Relaxed surfaces of Ti2N (P42/mnm)

Miller indices refer to the conventional cell with roughly a = 4.9 Å, c = 3.0 Å. A slab's termination, or an adsorbate's site, needn't be the most stable one. Unless it was free, the lattice is the bulk crystal's, which may come from another functional.

A (210) slab (20 N and 40 Ti atoms), relaxed in PBEsol:
60
Lattice="3.0028 0 0 0 21.9241 0 0 0 25.662" pbc="T T F"
Ti 1.501 0.813 8.181
N 1.501 20.835 8.175
N 0 2.138 8.26
Ti 0 16.797 8.295
Ti 0 6.068 8.366
Ti 1.501 11.515 8.355
N 0 12.852 8.408
Ti 0 19.718 8.481
Ti 1.501 3.502 8.724
Ti 0 9.022 8.757
Ti 1.501 14.236 8.789
N 1.501 5.448 9.523
N 1.501 16.229 9.475
Ti 1.501 18.167 10.312
Ti 0 1.724 10.406
Ti 1.501 7.344 10.442
Ti 0 12.546 10.543
N 0 19.627 10.481
Ti 1.501 21.077 10.616
Ti 0 4.863 10.814
N 0 8.727 10.764
Ti 0 15.727 10.8
Ti 1.501 10.103 10.991
N 1.501 1.068 11.631
N 1.501 12.002 11.849
Ti 1.501 3 12.5
Ti 0 19.259 12.519
Ti 1.501 13.951 12.568
N 0 4.385 12.831
Ti 0 8.306 12.784
N 0 15.347 12.831
Ti 0 0.464 12.878
Ti 0 11.435 13.143
Ti 1.501 16.743 13.094
Ti 1.501 5.769 13.162
N 1.501 18.692 13.813
N 1.501 7.701 14.031
Ti 1.501 20.59 14.671
Ti 0 3.907 14.848
N 0 0.043 14.898
Ti 0 14.967 14.863
Ti 1.501 9.617 15.046
Ti 0 18.148 15.119
Ti 1.501 1.426 15.22
N 0 11.067 15.181
Ti 0 7.046 15.256
Ti 1.501 12.527 15.35
N 1.501 3.322 16.14
N 1.501 14.464 16.187
Ti 1.501 5.268 16.938
Ti 1.501 16.457 16.873
Ti 0 21.672 16.905
Ti 0 10.976 17.181
Ti 0 2.702 17.296
N 0 17.842 17.254
Ti 1.501 19.179 17.307
N 0 6.632 17.402
Ti 0 13.897 17.368
Ti 1.501 7.957 17.481
N 1.501 9.859 17.487

A (111) slab (20 N and 40 Ti atoms), relaxed in PBEsol:
60
Lattice="5.7489 0 0 2.6121 11.0616 0 0 0 26.0483" pbc="T T F"
N 5.744 0.014 7.659
N 1.29 3.324 8.342
N 5.54 8.86 8.333
Ti 2.885 2.11 8.391
Ti 7.111 7.61 8.384
Ti 5.794 1.721 8.526
Ti 2.53 4.915 8.633
Ti 4.293 7.265 8.602
Ti 6.771 10.482 8.569
Ti 5.46 4.594 8.734
Ti 3.918 10.094 8.655
N 4.186 1.166 9.631
N 2.632 6.689 9.616
Ti 5.554 8.807 10.528
Ti 1.374 3.293 10.552
Ti 2.542 0.644 10.746
Ti 4.236 2.906 10.737
Ti 2.668 8.441 10.707
N 3.917 10.077 10.723
N 5.481 4.541 10.762
Ti 6.741 6.17 10.755
Ti 5.42 0.259 11.006
Ti 3.861 5.789 10.969
N 2.613 2.369 11.902
N 6.795 7.901 11.895
Ti 5.541 4.485 12.816
Ti 3.979 10.009 12.804
N 5.487 0.198 13.024
Ti 0.986 1.843 13.035
Ti 2.666 4.095 13.018
N 3.918 5.729 13.024
Ti 5.17 7.363 13.03
Ti 6.85 9.616 13.014
Ti 3.857 1.449 13.245
Ti 2.296 6.973 13.232
N 5.223 9.089 14.146
N 1.041 3.558 14.153
Ti 5.553 0.138 15.042
Ti 3.975 5.669 15.08
N 3.92 1.381 15.325
Ti 5.168 3.017 15.342
Ti 6.844 5.288 15.293
N 2.356 6.917 15.287
Ti 3.6 8.552 15.311
Ti 5.294 10.814 15.303
Ti 2.282 2.652 15.52
Ti 6.462 8.165 15.496
N 5.205 4.769 16.432
N 3.65 10.292 16.418
Ti 2.377 6.864 17.314
Ti 3.919 1.365 17.394
Ti 3.543 4.194 17.446
Ti 5.306 6.543 17.416
Ti 1.066 0.976 17.48
Ti 7.792 9.737 17.523
N 2.296 2.599 17.715
Ti 6.474 3.848 17.664
N 6.546 8.134 17.706
Ti 4.951 9.348 17.658
N 5.229 0.382 18.39

A (101) slab (10 N and 20 Ti atoms), relaxed in PBEsol:
30
Lattice="4.9024 0 0 0 5.7489 0 0 0 26.4636" pbc="T T F"
Ti 3.383 2.641 7.612
Ti 3.97 5.515 7.612
N 0.054 1.509 8.037
N 2.397 4.383 8.037
Ti 1.557 0.376 8.828
Ti 0.894 3.25 8.828
Ti 3.95 1.421 9.952
Ti 3.404 4.295 9.952
N 2.444 0.246 10.68
N 0.007 3.121 10.68
Ti 1.489 1.917 11.414
Ti 0.962 4.792 11.414
Ti 3.42 0.173 12.491
Ti 3.933 3.048 12.491
N 2.451 1.831 13.232
N 0 4.705 13.232
Ti 0.969 0.614 13.973
Ti 1.482 3.488 13.973
Ti 3.414 1.744 15.049
Ti 3.94 4.619 15.049
N 4.895 0.541 15.783
N 2.458 3.415 15.783
Ti 0.953 2.241 16.512
Ti 1.499 5.115 16.512
Ti 4.008 0.411 17.636
Ti 3.345 3.286 17.636
N 4.848 2.153 18.427
N 2.505 5.027 18.427
Ti 1.519 1.021 18.852
Ti 0.932 3.895 18.852

A (211) slab (12 N and 24 Ti atoms), relaxed in PBEsol:
36
Lattice="5.7489 0 0 2.6121 7.0894 0 0 0 24.6053" pbc="T T F"
Ti 2.445 1.888 7.417
N 1.306 0.156 7.769
Ti 5.413 1.265 7.782
N 2.562 3.715 7.944
Ti 5.62 6.231 8.144
Ti 2.772 5.66 8.456
Ti 6.728 3.58 9.137
Ti 3.841 3.218 9.455
N 5.488 2.006 9.642
N 6.835 5.563 9.624
Ti 1.431 0.806 9.836
Ti 4.298 0.435 10.23
Ti 5.135 5.437 10.808
Ti 2.247 5.065 11.257
N 2.616 0.316 11.43
N 3.92 3.87 11.395
Ti 5.575 2.659 11.595
Ti 2.699 2.3 11.972
Ti 0.957 0.168 12.634
Ti 6.442 6.899 13.01
N 1.04 2.152 13.176
N 2.348 5.688 13.21
Ti 4.021 4.493 13.348
Ti 6.882 4.122 13.797
Ti 5.106 2.034 14.375
Ti 2.225 1.662 14.77
N 3.916 0.463 14.963
N 5.182 3.995 14.981
Ti 2.426 6.34 15.15
Ti 5.289 5.978 15.468
Ti 3.496 3.898 16.149
Ti 6.397 3.327 16.461
N 3.705 5.843 16.661
Ti 3.992 1.204 16.823
N 2.35 2.312 16.836
Ti 1.211 0.581 17.188

A (320) slab (32 N and 64 Ti atoms), relaxed in PBEsol:
96
Lattice="6.0055 0 0 0 17.6758 0 0 0 25.6177" pbc="T T F"
Ti 3.006 17.151 7.487
Ti 6.003 17.151 7.487
N 4.504 10.175 7.777
Ti 4.504 12.053 8.026
N 0.018 13.368 7.988
N 2.985 13.368 7.988
Ti 1.501 12.046 8.087
Ti 1.501 14.805 8.255
Ti 4.504 14.799 8.272
Ti 3.008 9.447 8.683
Ti 6.001 9.447 8.683
N 1.501 16.855 8.744
Ti 0.012 6.488 8.799
Ti 2.991 6.488 8.799
N 4.504 16.85 8.75
Ti 1.501 1.264 9.194
Ti 4.504 1.262 9.191
N 0 2.65 9.309
N 3.003 2.65 9.309
Ti 1.501 4.004 9.595
Ti 4.504 4 9.592
N 4.504 6.058 10.031
N 1.501 6.059 10.054
Ti 3.007 13.278 10.136
Ti 6.001 13.278 10.136
Ti 0.004 16.55 10.106
Ti 2.999 16.55 10.106
Ti 1.501 8.07 10.643
Ti 4.504 8.064 10.632
N 0.002 9.482 10.734
N 3 9.482 10.734
Ti 1.501 10.885 10.828
Ti 4.504 10.889 10.887
Ti 3.004 2.366 11.441
Ti 6.005 2.366 11.441
Ti 3.008 5.698 11.407
Ti 6 5.698 11.407
N 1.501 12.877 11.481
N 4.504 12.877 11.492
Ti 1.501 14.893 11.999
Ti 4.504 14.891 11.995
N -0.001 16.297 12.162
N 3.003 16.297 12.162
Ti 1.501 0.025 12.343
Ti 4.504 0.023 12.347
N 1.501 2.04 12.808
N 4.504 2.039 12.81
Ti 3.012 9.271 12.795
Ti 5.996 9.271 12.795
Ti 0.009 12.484 12.822
Ti 2.993 12.484 12.822
Ti 1.501 4.056 13.271
Ti 4.504 4.054 13.275
N 0.001 5.458 13.456
N 3.002 5.458 13.456
Ti 1.501 6.864 13.622
Ti 4.504 6.862 13.619
N 1.501 8.878 14.126
N 4.504 8.878 14.137
Ti 0.001 1.713 14.177
Ti 3.002 1.713 14.177
Ti 0.005 16.057 14.211
Ti 2.997 16.057 14.211
Ti 1.501 10.866 14.73
Ti 4.504 10.869 14.789
N 3.005 12.272 14.884
N 6.003 12.272 14.884
Ti 1.501 13.691 14.986
Ti 4.504 13.684 14.975
Ti 3.006 5.205 15.512
Ti 6.002 5.205 15.512
Ti 0.004 8.477 15.481
Ti 2.999 8.477 15.481
N 1.501 15.697 15.586
N 4.504 15.695 15.564
Ti 1.501 0.079 16.026
Ti 4.504 0.075 16.023
N 0 1.429 16.308
N 3.003 1.429 16.308
Ti 1.501 2.817 16.426
Ti 4.504 2.815 16.424
Ti 3.015 15.267 16.818
Ti 5.994 15.267 16.818
N 1.501 4.904 16.868
N 4.504 4.899 16.873
Ti 0.005 12.308 16.934
Ti 2.998 12.308 16.934
Ti 1.501 6.956 17.345
Ti 4.504 6.95 17.363
Ti 4.504 9.709 17.53
N 3.02 8.386 17.63
N 5.988 8.386 17.63
Ti 1.501 9.702 17.592
N 1.501 11.58 17.841
Ti 0.003 4.604 18.13
Ti 3 4.604 18.13

A (111) slab (10 N and 20 Ti atoms), relaxed in PBEsol with the first 12 atoms held:
30
Lattice="5.7489 0 0 1.5684 5.5308 0 0 0 25.127" pbc="T T F"
Ti 2.939 2.221 10.541
N 1.306 0.987 10.754
Ti 5.813 2.63 10.754
Ti 4.116 4.875 10.754
Ti 6.991 5.284 10.968
N 4.18 3.16 11.889
Ti 1.37 1.036 12.811
Ti 4.245 1.445 13.024
Ti 2.548 3.69 13.024
N 7.055 5.333 13.024
Ti 5.422 4.098 13.238
N 2.612 1.974 14.159
N 7.292 5.512 7.628
N 2.899 2.191 8.36
Ti 4.488 3.393 8.403
Ti 4.146 0.56 8.559
Ti 1.67 3.836 8.559
Ti 1.266 0.957 8.658
N 5.764 4.357 9.628
Ti 7.122 5.383 15.09
Ti 2.674 0.254 15.311
Ti 0.974 2.503 15.311
N 5.491 4.15 15.286
Ti 3.841 2.903 15.512
N 1.032 0.78 16.431
Ti 5.512 4.166 17.31
Ti 5.124 1.356 17.452
Ti 2.703 4.56 17.452
Ti 2.282 1.725 17.676
N 3.893 2.943 17.723

A (210) slab (10 N and 20 Ti atoms), relaxed in PBEsol with the first 10 atoms held:
30
Lattice="3.0028 0 0 0 10.962 0 0 0 25.0108" pbc="T T F"
N 0 8.77 10.639
Ti 0 5.036 10.877
Ti 1.501 10.105 11.084
N 1.501 1.096 11.735
Ti 1.501 3.05 12.386
Ti 0 8.118 12.592
N 0 4.385 12.831
Ti 0 0.651 13.07
Ti 1.501 5.72 13.276
N 1.501 7.673 13.927
N 1.501 9.929 7.789
Ti 1.501 0.815 8.178
N 0 2.152 8.345
Ti 0 6.031 8.346
Ti 0 9.1 8.57
Ti 1.501 3.488 8.851
N 1.501 5.471 9.531
Ti 1.501 7.394 10.32
Ti 0 1.615 10.43
Ti 1.501 9.608 14.682
Ti 0 3.815 14.836
N 0 0.006 15.012
Ti 0 7.158 15.236
Ti 1.501 1.387 15.407
N 1.501 3.349 16.172
Ti 1.501 5.353 16.874
Ti 0 10.592 16.989
N 0 6.724 17.324
Ti 0 2.788 17.357
Ti 1.501 8.073 17.419

A (110) slab (20 N and 40 Ti atoms), relaxed in PBEsol with the first 32 atoms held:
60
Lattice="3.0028 0 0 0 13.866 0 0 0 32.0325" pbc="T T F"
N 1.501 0 12.876
Ti 1.501 2.059 12.876
N 0 3.467 12.876
Ti 1.501 4.874 12.876
N 1.501 6.933 12.876
Ti 1.501 8.992 12.876
N 0 10.4 12.876
Ti 1.501 11.807 12.876
Ti 0 0 14.283
Ti 0 6.933 14.283
Ti 0 3.467 14.935
Ti 0 10.4 14.935
N 0 0 16.342
Ti 1.501 1.407 16.342
N 1.501 3.467 16.342
Ti 1.501 5.526 16.342
N 0 6.933 16.342
Ti 1.501 8.34 16.342
N 1.501 10.4 16.342
Ti 1.501 12.459 16.342
Ti 0 3.467 17.75
Ti 0 10.4 17.75
Ti 0 0 18.402
Ti 0 6.933 18.402
N 1.501 0 19.809
Ti 1.501 2.059 19.809
N 0 3.467 19.809
Ti 1.501 4.874 19.809
N 1.501 6.933 19.809
Ti 1.501 8.992 19.809
N 0 10.4 19.809
Ti 1.501 11.807 19.809
Ti 0 -0.001 7.578
Ti 0 3.254 8.072
Ti 0 10.613 8.07
N 0 6.934 9.266
N 1.501 3.466 9.372
Ti 1.501 5.557 9.361
Ti 1.501 8.311 9.362
N 1.501 10.402 9.371
N 0 0.001 9.52
Ti 1.501 1.406 9.51
Ti 1.501 12.462 9.511
Ti 0 3.506 10.801
Ti 0 10.361 10.8
Ti 0 6.934 11.438
Ti 0 0.001 11.511
Ti 0 0.02 21.223
Ti 0 6.912 21.223
Ti 0 3.467 21.872
Ti 0 10.4 21.882
Ti 1.501 1.47 23.16
N 1.501 3.467 23.182
Ti 1.501 5.463 23.161
Ti 1.501 8.245 23.292
N 1.501 10.4 23.273
Ti 1.501 12.555 23.293
N 0 0.123 23.377
N 0 6.81 23.377
Ti 0 10.4 24.555
